Relaxed point defects in MgHg3Te4 (P-43m)

Each is one defect in a periodic cell, named by the atoms that it adds and removes. Nearby atoms may have rearranged, and its site needn't be the most stable one. Unless it was free, the lattice is the bulk crystal's, which may come from another functional.

Sb in place of one Te atom (Hg18Mg6SbTe23, charge +1), relaxed in r2SCAN+rVV10:
48
Lattice="6.5039 -6.5039 6.5039 6.5039 -6.5039 -6.5039 6.5039 13.0078 0" pbc="T T T"
Sb 8.15 -5.424 -5.415
Te 11.26 4.753 -4.771
Hg 9.8 -6.453 -3.511
Hg 9.812 0.016 -3.366
Hg 9.722 6.492 -3.201
Hg 13.081 3.236 -3.14
Hg 6.188 -2.893 -2.884
Te 8.13 -7.983 -1.676
Te 11.392 -4.993 -1.672
Te 14.572 -1.617 -1.652
Te 17.722 1.751 -1.745
Te 8.285 -1.655 -1.622
Te 11.379 1.602 -1.619
Te 5.18 1.699 -1.618
Te 8.089 4.901 -1.593
Te 11.312 8.138 -1.54
Te 1.803 -0.987 -0.999
Mg 18.833 -0.03 -0.05
Mg 12.991 -6.574 -0.034
Mg 6.53 -6.472 -0.01
Hg 9.828 -3.41 0.034
Hg 16.154 -3.25 -0.022
Mg 6.654 -0.035 -0.028
Mg 12.988 -0.016 -0.035
Hg 9.745 3.253 -0.021
Hg 16.115 3.338 -0.045
Mg 6.475 6.481 -0.01
Hg 3.31 2.986 0.105
Hg 3.354 -3.129 0.208
Te 8.038 8.187 1.533
Te 11.318 -8.118 1.607
Te 14.581 -4.949 1.558
Te 11.358 -1.589 1.57
Te 8.162 1.614 1.627
Te 14.631 1.583 1.585
Te 4.897 4.831 1.567
Te 11.34 4.998 1.582
Te 8.165 -4.978 1.662
Te 5.18 -1.646 1.693
Hg 12.6 2.93 2.873
Hg 13.091 -3.141 3.092
Hg 6.477 3.203 3.233
Hg 9.593 6.562 3.198
Hg 9.701 -0.047 3.291
Hg 9.937 -6.349 3.378
Hg 6.738 -3.293 3.376
Te 11.36 1.607 4.933
Te 8.243 -1.666 5.034

Sb in place of one Te atom (Hg18Mg6SbTe23, charge +3), loosely relaxed in r2SCAN+rVV10:
48
Lattice="6.5039 -6.5039 6.5039 6.5039 -6.5039 -6.5039 6.5039 13.0078 0" pbc="T T T"
Te 11.329 4.712 -4.691
Te 11.652 -1.549 -4.629
Hg 9.785 -6.265 -3.976
Hg 9.685 6.541 -3.358
Hg 9.858 0.174 -3.297
Hg 13.121 3.166 -2.993
Hg 13.129 -3.571 -2.942
Hg 6.256 -3.07 -2.712
Te 8.223 -7.864 -1.9
Te 11.141 -5.028 -1.713
Te 14.567 -1.625 -1.551
Te 8.217 -1.513 -1.622
Te 8.108 4.968 -1.563
Te 11.351 1.668 -1.472
Te 11.282 8.003 -1.516
Te 17.719 1.575 -1.36
Te 1.874 -1.348 -1.246
Te 4.699 1.644 -1.224
Mg 12.845 -6.545 -0.121
Mg 13.07 6.398 -0.078
Hg 9.496 -9.413 -0.029
Hg 9.712 -3.288 -0.021
Mg 12.939 -0.033 0.036
Hg 3.371 4.479 -0.048
Mg 6.507 6.57 0.032
Mg 6.514 -0.122 0.108
Sb 2.24 1.137 0.148
Hg 9.778 3.413 0.091
Hg 16.063 -3.247 0.187
Hg 3.469 -3.257 0.353
Te 14.6 1.679 1.541
Te 11.522 -8.298 1.604
Te 8.228 -5.083 1.579
Te 14.439 -5.035 1.634
Te 11.297 -1.623 1.632
Te 8.095 1.682 1.56
Te 8.076 8.165 1.643
Te 11.412 5.033 1.711
Te 5.231 -1.808 1.886
Hg 13.25 -2.967 3.038
Hg 12.595 2.888 2.984
Hg 10.181 -6.389 3.108
Hg 9.681 0.095 3.196
Hg 9.631 6.603 3.324
Hg 6.562 -3.912 3.401
Te 7.923 -1.618 4.698
Te 11.261 1.615 5.027
Mg 12.288 5.726 6.001

Sb in place of one Te atom (Hg18Mg6SbTe23, charge +2, atomic moments summing to 0.6 μB), loosely relaxed in r2SCAN+rVV10:
48
Lattice="6.5039 -6.5039 6.5039 6.5039 -6.5039 -6.5039 6.5039 13.0078 0" pbc="T T T"
Sb 8.231 -5.41 -5.559
Te 11.276 4.808 -4.794
Hg 9.859 -6.384 -3.565
Hg 9.798 0.061 -3.355
Hg 13.039 3.259 -3.158
Hg 9.678 6.505 -3.243
Hg 6.168 -2.902 -2.871
Te 8.12 -7.91 -1.772
Te 11.391 -4.988 -1.658
Te 8.299 -1.677 -1.652
Te 17.645 1.75 -1.745
Te 14.571 -1.594 -1.625
Te 5.175 1.586 -1.611
Te 11.386 1.607 -1.611
Te 8.12 4.894 -1.571
Te 11.296 8.116 -1.562
Te 1.828 -1.035 -1.004
Mg 18.843 -0.047 -0.149
Hg 16.058 3.405 -0.086
Mg 12.973 -6.561 0.005
Mg 6.514 -6.48 -0.029
Hg 9.812 -3.406 0.044
Hg 16.135 -3.226 0.009
Mg 6.707 -0.098 0.004
Mg 12.972 -0.009 -0.001
Hg 3.497 3.149 0.005
Hg 9.751 3.221 0.017
Mg 6.499 6.486 -0.016
Hg 3.406 -3.193 0.24
Te 8.019 8.205 1.538
Te 11.31 -8.137 1.6
Te 14.56 -4.924 1.588
Te 11.363 -1.623 1.6
Te 14.611 1.633 1.574
Te 4.956 4.859 1.64
Te 11.348 4.985 1.588
Te 8.123 -4.963 1.655
Te 5.191 -1.659 1.711
Te 8.168 1.58 1.663
Hg 12.564 2.908 2.912
Hg 13.078 -3.139 3.182
Hg 9.571 6.536 3.157
Hg 9.888 -6.369 3.296
Hg 9.738 -0.081 3.319
Hg 6.532 3.18 3.29
Hg 6.678 -3.352 3.422
Te 11.327 1.596 4.977
Te 8.195 -1.7 5.062

One Te vacancy (Hg18Mg6Te23), relaxed in r2SCAN+rVV10:
47
Lattice="6.5039 -6.5039 6.5039 6.5039 -6.5039 -6.5039 6.5039 13.0078 0" pbc="T T T"
Te 8.184 1.588 -4.865
Te 11.298 4.967 -4.834
Te 11.348 -1.52 -4.741
Hg 7.03 -4.482 -4.476
Hg 12.956 3.214 -3.397
Hg 9.78 6.637 -3.015
Hg 10.104 -6.837 -2.851
Hg 9.558 -0.014 -2.913
Te 7.802 -1.851 -1.843
Te 5.069 -4.671 -1.744
Te 14.519 -1.609 -1.605
Te 4.888 1.564 -1.573
Te 11.402 1.638 -1.583
Te 8.022 4.923 -1.589
Te 14.457 4.933 -1.614
Te 11.365 -4.783 -1.502
Te 1.548 -1.479 -1.505
Te 17.803 1.698 -1.53
Hg 3.589 3.654 -0.312
Hg 9.775 9.731 -0.131
Mg 6.392 -6.362 -0.001
Hg 16.234 -3.19 -0.019
Hg 9.547 -2.969 -0.031
Mg 6.582 -0.083 -0.042
Hg 9.754 3.346 -0.021
Mg 12.907 -12.899 0.099
Hg 9.708 -9.513 0.127
Mg 12.916 -6.465 0.129
Mg 12.994 0.045 0.069
Mg 6.476 6.532 0.089
Te 8.184 -4.917 1.59
Te 4.915 -1.637 1.604
Te 11.362 -1.603 1.643
Te 8.16 1.575 1.564
Te 11.391 4.948 1.642
Te 8.184 8.128 1.6
Te 14.644 1.649 1.66
Te 11.557 -8.243 1.768
Hg 9.799 -6.619 3.198
Hg 6.512 -3.416 3.225
Hg 13.016 -3.318 3.2
Hg 6.509 3.158 3.169
Hg 9.748 0.019 3.324
Hg 13.038 3.3 3.273
Hg 9.748 6.493 3.341
Te 7.983 -1.586 4.919
Te 11.407 1.647 4.938

One Te vacancy (Hg18Mg6Te23, charge +1, atomic moments summing to 0.5 μB), relaxed in r2SCAN+rVV10:
47
Lattice="6.5039 -6.5039 6.5039 6.5039 -6.5039 -6.5039 6.5039 13.0078 0" pbc="T T T"
Te 8.226 1.581 -4.864
Te 11.28 4.935 -4.801
Te 11.394 -1.489 -4.741
Hg 6.149 -4.254 -4.294
Hg 12.931 3.139 -3.404
Hg 9.677 6.53 -3.009
Hg 9.577 -0.039 -2.926
Hg 10.218 -6.855 -2.824
Te 7.817 -1.865 -1.837
Te 14.467 4.951 -1.735
Te 11.314 -11.286 -1.557
Te 4.951 -4.789 -1.636
Te 14.56 -1.6 -1.605
Te 4.969 1.562 -1.569
Te 11.413 1.617 -1.57
Te 7.99 4.843 -1.57
Te 11.441 -4.788 -1.484
Te 1.497 -1.464 -1.476
Hg 3.701 3.695 -0.336
Hg 9.606 -2.982 -0.059
Hg 9.598 -9.545 -0.001
Mg 6.501 -6.423 0.01
Hg 16.244 -3.21 -0.038
Hg 3.245 -3.141 -0.047
Mg 6.676 -0.075 -0.033
Hg 9.792 3.339 -0.01
Mg 13.05 -6.475 0.074
Mg 13.047 0.056 0.07
Mg 19.298 0.102 0.119
Mg 6.519 6.543 0.079
Te 11.426 -8.135 1.634
Te 8.258 -4.937 1.57
Te 5.007 -1.642 1.605
Te 11.393 -1.588 1.616
Te 8.191 1.606 1.589
Te 11.429 4.953 1.63
Te 8.22 8.128 1.595
Te 14.671 1.663 1.676
Hg 12.999 -3.332 3.134
Hg 6.579 -3.446 3.205
Hg 6.528 3.193 3.177
Hg 9.768 -6.558 3.347
Hg 9.775 0.02 3.303
Hg 13.015 3.285 3.277
Hg 9.771 6.482 3.326
Te 8.057 -1.629 4.883
Te 11.427 1.633 4.938

One Te vacancy (Hg36Mg12Te47, charge +2), relaxed in r2SCAN+rVV10:
95
Lattice="6.5039 13.0078 6.5039 6.5039 6.5039 -13.0078 -6.5039 13.0078 -6.5039" pbc="T T T"
Te 1.545 17.843 -14.635
Hg -3.203 16.322 -13.051
Hg 3.241 16.242 -12.992
Mg 0.016 19.506 -13.002
Hg 3.195 22.707 -12.871
Te 4.821 11.408 -11.451
Te 1.576 14.608 -11.425
Te -1.611 17.925 -11.39
Te 4.878 17.911 -11.421
Te 4.876 24.396 -11.385
Te 1.559 21.078 -11.341
Hg 3.228 13.082 -9.753
Hg 0.017 16.276 -9.781
Hg 6.491 22.745 -9.757
Hg 3.235 26.032 -9.76
Hg 6.51 29.138 -9.807
Hg -0.038 9.818 -9.703
Hg 6.464 16.294 -9.746
Hg 3.269 19.487 -9.729
Hg 6.084 10.188 -9.335
Te -1.597 14.563 -8.161
Te 4.853 8.056 -8.104
Te 1.62 11.424 -8.116
Te 8.216 11.417 -8.111
Te 4.934 14.587 -8.11
Te 1.591 17.895 -8.107
Te 8.132 17.894 -8.127
Te 4.902 21.104 -8.109
Te 11.389 21.184 -8.121
Te 1.61 24.394 -8.131
Te 8.104 24.409 -8.138
Te 4.893 27.603 -8.102
Hg -2.821 16.7 -6.926
Mg 12.625 19.109 -6.884
Hg 3.287 16.27 -6.56
Hg 3.231 9.771 -6.498
Mg 0 13.003 -6.49
Mg 6.556 12.978 -6.505
Hg 9.748 16.261 -6.482
Mg 0.004 19.487 -6.454
Mg 6.483 19.454 -6.532
Hg 9.638 22.729 -6.494
Hg 3.249 22.757 -6.529
Mg 6.494 25.98 -6.516
Te -1.616 11.332 -4.953
Te 1.668 14.57 -4.952
Te 1.59 8.101 -4.934
Te 4.902 11.392 -4.915
Te 8.103 14.622 -4.896
Te 4.878 17.889 -4.896
Te 1.613 21.128 -4.905
Te 8.003 21.134 -4.903
Te 4.879 24.4 -4.91
Te -1.597 17.921 -4.796
Te 11.372 17.89 -4.812
Hg 3.209 26.067 -3.377
Hg 3.257 6.575 -3.276
Hg 0.032 9.727 -3.259
Hg 0.14 16.197 -3.315
Hg 6.482 16.254 -3.258
Hg 3.25 19.526 -3.268
Hg 9.635 19.565 -3.293
Hg 0.027 22.766 -3.258
Hg -3.202 6.509 -3.201
Hg 6.449 9.769 -3.221
Hg 3.283 12.985 -3.238
Hg -2.813 12.59 -2.817
Te 1.558 4.902 -1.685
Te -1.587 8.123 -1.588
Te 4.899 8.085 -1.573
Te 1.591 11.412 -1.627
Te 4.9 14.603 -1.605
Te -1.57 14.694 -1.574
Te 1.622 17.891 -1.631
Te 8.098 17.899 -1.626
Te -1.592 21.142 -1.595
Te 4.905 21.101 -1.612
Te 1.692 24.396 -1.634
Mg 0.011 6.482 0.007
Hg 3.269 9.798 -0.042
Mg 0.006 13.021 0.006
Mg 6.477 12.95 -0.024
Hg 3.252 16.245 -0.016
Mg -0.045 19.437 -0.047
Mg 6.489 19.476 -0.009
Hg 3.202 22.636 0.009
Te 8.103 14.628 1.495
Te 1.557 8.174 1.551
Te 4.886 11.394 1.63
Te 1.606 14.623 1.602
Te 4.87 17.904 1.6
Te 1.587 21.01 1.586
Hg 6.511 16.219 3.134
Hg 3.207 6.688 3.202
Hg 3.244 13.042 3.245

Hg in place of one Mg atom (Hg19Mg5Te24), relaxed in r2SCAN+rVV10:
48
Lattice="6.5039 -6.5039 6.5039 6.5039 -6.5039 -6.5039 6.5039 13.0078 0" pbc="T T T"
Hg 6.508 -6.498 -6.492
Te 8.148 -4.863 -4.866
Te 11.369 4.868 -4.868
Hg 13.004 -3.257 -3.251
Hg 9.751 -0.002 -3.256
Hg 6.505 3.248 -3.255
Hg 9.765 -6.512 -3.246
Hg 6.501 -3.248 -3.245
Hg 12.997 3.238 -3.245
Hg 9.751 6.507 -3.241
Te 4.898 -4.895 -1.604
Te 11.403 -4.896 -1.599
Te 8.109 -1.6 -1.601
Te 14.607 -1.603 -1.61
Te 4.898 1.605 -1.61
Te 11.392 1.599 -1.598
Te 8.102 4.896 -1.601
Te 14.598 4.906 -1.613
Hg 9.749 -9.739 -0.019
Mg 6.5 -6.497 0.011
Mg 13.015 -6.501 0.004
Hg 3.245 -3.246 -0.008
Hg 9.759 -3.245 -0.005
Hg 16.256 -3.248 -0.02
Mg 6.506 0.009 0.006
Mg 13.005 -0.001 0.008
Hg 3.263 3.259 -0.014
Hg 9.751 3.253 -0.002
Mg 6.496 6.508 0.004
Te 11.406 -8.119 1.6
Te 8.115 -4.887 1.606
Te 14.62 -4.89 1.607
Te 4.895 -1.605 1.601
Te 11.4 -1.61 1.614
Te 8.113 1.611 1.614
Te 14.628 1.607 1.598
Te 4.897 4.895 1.613
Te 11.403 4.887 1.608
Te 8.105 8.121 1.604
Hg 9.767 -6.502 3.233
Hg 6.494 -3.256 3.242
Hg 13.014 3.231 3.239
Hg 9.745 6.493 3.23
Hg 9.75 -0.007 3.255
Te 8.131 -8.129 4.861
Te 8.103 -1.612 4.894
Te 11.398 1.607 4.892
Te 11.368 8.128 4.868

Hg in place of one Mg atom (Hg19Mg5Te24, charge +2), loosely relaxed in r2SCAN+rVV10:
48
Lattice="6.5039 -6.5039 6.5039 6.5039 -6.5039 -6.5039 6.5039 13.0078 0" pbc="T T T"
Te 8.291 -5.492 -5.503
Te 11.222 4.703 -4.693
Hg 9.939 -6.612 -3.405
Hg 9.767 0.041 -3.337
Hg 13.13 3.172 -3.161
Hg 9.666 6.511 -3.192
Hg 6.194 -2.866 -2.865
Te 11.18 -11.173 -1.803
Te 8.08 -7.955 -1.706
Te 11.388 -4.945 -1.67
Te 5.226 1.644 -1.674
Te 8.273 -1.633 -1.591
Te 14.571 -1.598 -1.632
Te 11.373 1.62 -1.63
Te 8.073 4.896 -1.572
Te 11.307 8.141 -1.575
Te 1.753 -1.002 -1.014
Hg 16.16 -3.248 -0.052
Hg 3.495 3.096 -0.07
Mg 12.961 -6.54 -0.015
Mg 6.505 -6.436 -0.005
Hg 9.81 -3.385 0.049
Mg 6.669 -0.013 0.024
Mg 12.965 -0.001 -0.034
Hg 18.53 0.029 0.005
Hg 9.751 3.26 -0.013
Hg 16.071 3.384 -0.043
Mg 6.46 6.468 0.021
Hg 3.347 -3.125 0.138
Te 14.584 -4.929 1.549
Te 8.078 8.171 1.511
Te 11.323 -8.135 1.6
Te 11.342 -1.575 1.579
Te 14.623 1.599 1.569
Te 4.881 4.841 1.63
Te 11.358 4.992 1.584
Te 8.2 -5.011 1.661
Te 5.203 -1.711 1.665
Te 8.192 1.617 1.658
Hg 12.584 2.913 2.881
Hg 13.116 -3.098 3.062
Hg 6.518 3.212 3.238
Hg 9.597 6.519 3.189
Hg 9.707 -0.061 3.332
Hg 9.942 -6.42 3.392
Hg 6.812 -3.336 3.368
Te 11.369 1.601 4.949
Te 8.208 -1.673 5.064

One interstitial Hg atom (Hg19Mg6Te24, charge +2), relaxed in r2SCAN+rVV10:
49
Lattice="6.5039 -6.5039 6.5039 6.5039 -6.5039 -6.5039 6.5039 13.0078 0" pbc="T T T"
Mg 12.978 6.496 -6.477
Te 8.152 1.559 -4.888
Te 11.384 4.879 -4.894
Te 8.055 -4.823 -4.824
Hg 12.944 3.237 -3.264
Hg 9.817 0.005 -3.241
Hg 9.765 6.448 -3.23
Hg 9.762 -6.518 -3.114
Hg 6.364 -3.069 -3.022
Te 4.971 1.646 -1.66
Te 11.455 -4.89 -1.613
Te 8.186 -1.587 -1.569
Te 14.602 -1.617 -1.579
Te 11.43 1.591 -1.582
Te 17.848 1.556 -1.582
Te 14.577 4.86 -1.617
Te 11.427 8.043 -1.599
Te 8.145 4.89 -1.537
Mg 13.002 -6.503 0.028
Hg 9.825 -3.277 -0.02
Hg 16.237 -3.24 0.005
Hg 3.264 -0.002 0.038
Mg 6.556 -0.014 0.031
Mg 13.021 -0.006 0.036
Hg 9.791 3.203 0.007
Hg 16.209 3.239 -0.03
Hg 3.279 3.383 -0.003
Mg 6.514 6.491 0.033
Mg 13.04 6.47 0.034
Hg 9.748 9.605 -0.006
Te 11.413 -8.175 1.571
Te 8.131 -4.876 1.581
Te 11.378 -1.601 1.624
Te 8.144 1.6 1.622
Te 14.664 1.578 1.633
Te 11.373 4.917 1.612
Te 8.088 8.108 1.649
Te 4.968 -1.701 1.676
Te 4.938 4.878 1.651
Hg 9.787 -6.522 3.12
Hg 13.236 -3.064 3.071
Hg 12.804 3.053 3.072
Hg 6.575 3.237 3.247
Hg 9.786 0.034 3.27
Hg 9.703 6.468 3.258
Hg 6.669 -3.469 3.474
Te 14.573 4.84 4.844
Te 8.111 -1.567 4.891
Te 11.394 1.593 4.966

One interstitial Hg atom (Hg19Mg6Te24), relaxed in r2SCAN+rVV10:
49
Lattice="6.5039 -6.5039 6.5039 6.5039 -6.5039 -6.5039 6.5039 13.0078 0" pbc="T T T"
Te 11.492 4.923 -4.877
Te 11.452 -1.571 -4.816
Te 8.048 -4.691 -4.708
Hg 9.734 -6.477 -3.178
Hg 13.068 -3.247 -3.202
Hg 9.726 0.03 -3.245
Hg 12.983 3.244 -3.197
Hg 9.851 6.548 -3.248
Hg 6.454 -3.108 -3.029
Te 5.033 1.789 -1.794
Te 11.416 -4.864 -1.575
Te 14.662 -1.609 -1.576
Te 11.37 1.624 -1.581
Te 14.613 4.886 -1.563
Te 8.127 4.979 -1.648
Te 4.89 -4.871 -1.51
Te 8.1 -1.465 -1.485
Te 17.938 1.495 -1.489
Hg 9.829 -9.719 -0.01
Mg 6.511 -6.507 0.043
Mg 13.015 -6.462 0.043
Hg 9.764 -3.213 -0.011
Hg 16.418 -3.213 -0.042
Hg 3.267 0.027 -0.012
Mg 13.024 0.018 -0.044
Hg 3.37 3.315 0.024
Hg 9.664 3.268 -0.042
Mg 6.513 6.521 0.013
Mg 0.191 -0.015 0.064
Mg 6.332 0.046 0.06
Hg 9.718 9.756 0.083
Te 14.713 -4.852 1.536
Te 14.704 1.554 1.53
Te 11.429 -8.092 1.633
Te 8.128 -4.869 1.597
Te 11.364 -1.504 1.561
Te 8.059 1.617 1.599
Te 11.349 4.887 1.565
Te 8.094 8.103 1.679
Te 4.99 -1.752 1.836
Hg 13.132 -3.091 3.041
Hg 12.941 3.099 3.043
Hg 9.74 -6.498 3.218
Hg 9.664 -0.003 3.258
Hg 9.793 6.496 3.271
Hg 6.594 -3.403 3.457
Te 14.51 4.728 4.744
Te 11.409 1.555 4.847
Te 8.125 -1.603 4.987

One interstitial Hg atom (Hg19Mg6Te24, charge +1, atomic moments summing to 0.6 μB), relaxed in r2SCAN+rVV10:
49
Lattice="6.5039 -6.5039 6.5039 6.5039 -6.5039 -6.5039 6.5039 13.0078 0" pbc="T T T"
Te 8.164 1.579 -4.908
Te 11.413 4.885 -4.895
Te 8.039 -4.789 -4.764
Hg 9.765 -6.52 -3.151
Hg 9.793 0 -3.243
Hg 12.961 3.24 -3.247
Hg 9.793 6.478 -3.239
Hg 6.414 -3.105 -3.059
Te 5.007 1.697 -1.711
Te 11.44 -4.891 -1.599
Te 14.621 -1.621 -1.582
Te 11.412 1.596 -1.585
Te 8.141 4.913 -1.583
Te 14.593 4.862 -1.599
Te 11.414 8.077 -1.571
Te 8.153 -1.553 -1.542
Te 17.883 1.524 -1.548
Mg 13.01 -6.503 0.028
Hg 9.794 -3.267 -0.015
Hg 16.28 -3.249 -0.008
Mg 0.046 -0.022 0.039
Hg 3.263 -0.005 0.02
Mg 6.48 -0.002 0.043
Mg 13.018 -0.008 0.007
Hg 9.75 3.219 -0.009
Hg 16.244 3.236 -0.02
Hg 3.294 3.32 0.015
Mg 6.512 6.493 0.018
Mg 13.029 6.477 0.031
Hg 9.733 9.66 0.016
Te 11.409 -8.149 1.588
Te 8.131 -4.89 1.591
Te 11.379 -1.585 1.596
Te 8.118 1.594 1.616
Te 14.663 1.559 1.599
Te 11.367 4.897 1.592
Te 4.986 -1.743 1.737
Te 4.938 4.884 1.653
Te 8.087 8.098 1.653
Hg 13.163 -3.115 3.1
Hg 12.879 3.096 3.098
Hg 9.777 -6.519 3.172
Hg 9.75 0 3.265
Hg 6.565 3.236 3.261
Hg 9.735 6.473 3.259
Hg 6.615 -3.43 3.438
Te 14.538 4.783 4.793
Te 8.12 -1.6 4.927
Te 11.394 1.574 4.92

One interstitial Te atom (Hg18Mg6Te25, charge -2), relaxed in r2SCAN+rVV10:
49
Lattice="6.5039 -6.5039 6.5039 6.5039 -6.5039 -6.5039 6.5039 13.0078 0" pbc="T T T"
Te 11.65 4.938 -5.016
Te 8.302 -4.764 -4.739
Te 11.485 -1.392 -4.669
Hg 9.992 -6.594 -3.282
Hg 10.115 6.51 -3.297
Hg 6.565 -3.183 -3.228
Hg 13.035 3.335 -3.192
Hg 12.991 -3.176 -3.079
Hg 9.604 0.137 -3.15
Te 5.254 2.015 -1.718
Te 8.194 5.172 -1.68
Te 14.769 -1.577 -1.608
Te 11.383 1.714 -1.578
Te 8.161 -8.026 -1.548
Te 4.919 -4.761 -1.542
Te 11.396 -4.843 -1.471
Te 8.026 -1.495 -1.48
Te 18.02 1.337 -1.304
Te 3.529 -0.566 -0.656
Hg 9.27 9.778 -0.385
Hg 9.36 3.146 -0.169
Hg 9.792 -9.79 -0.069
Mg 13.059 0.031 -0.127
Hg 16.441 -3.279 -0.03
Mg 0.654 -0.122 -0.036
Mg 6.533 -6.409 0.064
Hg 9.583 -3.324 0.075
Mg 6.225 0.016 0.094
Mg 6.575 6.612 0.09
Mg 13.035 -6.367 0.177
Hg 3.679 3.268 0.152
Te 11.178 4.884 1.272
Te 11.219 -1.378 1.402
Te 14.698 1.477 1.545
Te 11.389 -8.124 1.609
Te 14.625 -4.645 1.686
Te 7.922 1.617 1.658
Te 8.219 8.192 1.699
Te 8.053 -4.882 1.829
Te 5.226 -1.856 2.001
Hg 12.429 2.749 2.601
Hg 9.263 -7.073 3.143
Hg 12.952 -2.696 3.101
Hg 10.002 6.514 3.225
Hg 9.446 -0.121 3.259
Hg 6.565 -3.285 3.882
Te 13.656 4.433 4.439
Te 11.288 1.372 4.845
Te 8.244 -1.578 5.296

One interstitial Te atom (Hg18Mg6Te25), loosely relaxed in r2SCAN+rVV10:
49
Lattice="6.5039 -6.5039 6.5039 6.5039 -6.5039 -6.5039 6.5039 13.0078 0" pbc="T T T"
Te 8.156 1.679 -4.875
Te 11.465 5.007 -4.858
Te 8.105 -4.74 -4.76
Te 11.419 -1.489 -4.756
Hg 9.711 -6.479 -3.243
Hg 13.049 -3.2 -3.224
Hg 9.74 0.112 -3.166
Hg 13 3.334 -3.226
Hg 9.773 6.434 -3.191
Hg 6.548 -3.109 -3.089
Te 4.98 1.901 -1.67
Te 4.898 -4.871 -1.627
Te 11.399 -4.864 -1.621
Te 8.165 -8.125 -1.542
Te 8.06 -1.405 -1.508
Te 11.405 1.698 -1.549
Te 8.096 4.979 -1.509
Te 14.645 -1.736 -1.431
Te 2.861 -0.381 -1.296
Te 7.529 10.478 -1.044
Hg 9.859 -9.846 -0.076
Hg 9.822 -3.115 -0.128
Mg 6.5 -6.484 -0.047
Mg 13.06 -6.4 -0.018
Mg 0.269 0.019 -0.001
Mg 13.034 0.043 -0.036
Mg 6.27 0.117 0.003
Hg 9.663 3.225 0.047
Hg 16.49 -3.318 0.08
Hg 3.377 3.314 0.142
Mg 6.477 6.591 0.074
Hg 9.881 9.336 0.367
Te 7.973 -4.641 1.415
Te 11.533 -8.162 1.487
Te 11.376 -1.495 1.571
Te 14.726 1.548 1.562
Te 8.026 1.594 1.63
Te 11.367 4.933 1.566
Te 4.872 -1.646 1.696
Te 8.086 7.905 1.941
Hg 9.65 -6.461 2.522
Hg 12.986 3.183 2.967
Hg 13.125 -3.024 3.127
Hg 9.637 -0.032 3.258
Hg 6.498 -3.166 3.388
Hg 9.826 6.298 3.493
Te 11.384 1.525 4.811
Te 5.036 -5.007 4.922
Te 8.148 -1.61 5.008

One interstitial Te atom (Hg18Mg6Te25, charge +2), loosely relaxed in r2SCAN+rVV10:
49
Lattice="6.5039 -6.5039 6.5039 6.5039 -6.5039 -6.5039 6.5039 13.0078 0" pbc="T T T"
Te 8.449 -4.934 -5.416
Te 11.515 4.837 -4.946
Te 5.985 -4.089 -4.44
Hg 9.938 0.081 -3.597
Hg 9.886 6.509 -3.423
Hg 9.758 -6.439 -3.269
Hg 12.809 3.019 -3.192
Hg 6.711 3.147 -3.221
Hg 13.121 -3.414 -3.1
Te 14.397 5.012 -1.844
Te 14.623 -1.564 -1.657
Te 8.189 4.959 -1.699
Te 11.367 -4.93 -1.554
Hg 6.468 -3.352 -1.589
Te 5.054 1.538 -1.627
Te 8.345 -1.447 -1.517
Te 11.257 1.481 -1.516
Te 11.023 7.851 -1.084
Hg 16.092 3.399 -0.407
Hg 3.606 3.655 -0.432
Mg 13.171 -6.53 -0.16
Hg 16.307 -3.138 -0.11
Mg 13.07 0.002 -0.002
Hg 9.763 3.4 -0.04
Mg 6.575 6.453 -0.012
Hg 9.982 -3.119 0.109
Mg 6.596 0.002 0.106
Mg 13.034 6.371 0.147
Hg 9.482 10.017 0.27
Te 11.402 -8.107 1.355
Te 8.294 -4.962 1.52
Te 14.677 -4.879 1.465
Te 14.78 1.644 1.456
Te 8.178 1.694 1.588
Te 5.079 4.771 1.627
Te 4.942 -1.603 1.675
Te 11.613 -1.603 1.723
Te 11.494 4.718 1.713
Te 8.038 8.091 1.673
Hg 9.84 0.067 3.101
Hg 9.789 6.43 3.102
Hg 6.543 -3.494 3.156
Hg 13.017 2.87 3.212
Hg 9.75 -6.473 3.4
Te 8.127 -1.625 4.642
Te 14.586 4.757 4.737
Te 11.335 8.073 4.802
Te 11.382 1.508 4.969
Mg 13.008 6.423 6.304

One interstitial Te atom (Hg18Mg6Te25, charge +4), relaxed in r2SCAN+rVV10:
49
Lattice="6.5039 -6.5039 6.5039 6.5039 -6.5039 -6.5039 6.5039 13.0078 0" pbc="T T T"
Te 8.083 -4.847 -4.947
Te 11.332 4.909 -4.939
Hg 12.899 3.071 -3.618
Hg 9.902 0.143 -3.336
Hg 9.796 6.512 -3.228
Hg 6.277 -3.046 -3.005
Hg 9.591 -6.515 -2.266
Te 8.361 -1.718 -1.816
Te 11.509 -4.737 -1.668
Te 14.574 -1.589 -1.595
Te 11.487 1.628 -1.633
Te 14.328 4.654 -1.581
Te 11.426 8.072 -1.557
Te 4.862 1.575 -1.53
Te 17.771 1.599 -1.487
Te 8.166 4.944 -1.549
Mg 6.721 -0.256 -0.28
Hg 9.675 9.795 -0.167
Hg 9.856 3.274 -0.089
Hg 3.068 4.158 -0.113
Mg 12.893 -6.5 -0.02
Hg 9.765 -3.25 0.039
Hg 16.183 -3.245 -0.006
Mg 12.898 -0.08 0.046
Mg 6.502 6.53 -0.004
Hg 16.089 3.263 0.117
Mg 12.955 6.418 0.1
Te 4.277 1.168 1.217
Te 8.166 1.495 1.366
Te 4.895 -1.559 1.499
Te 8.241 8.067 1.539
Te 11.352 -8.134 1.596
Te 8.178 -4.97 1.572
Te 14.581 -4.977 1.584
Te 14.58 1.482 1.629
Te 11.349 -1.698 1.702
Te 4.994 4.85 1.651
Te 11.349 4.834 1.676
Hg 13.354 -3.023 3.085
Hg 6.933 3.211 3.102
Hg 9.831 0.143 3.168
Hg 12.938 3.095 3.182
Hg 9.725 -6.61 3.339
Hg 9.774 6.478 3.292
Hg 6.669 -3.727 3.487
Te 7.841 -1.434 4.581
Te 14.491 4.84 4.814
Te 11.342 1.607 4.947
Mg 12.994 6.446 6.469
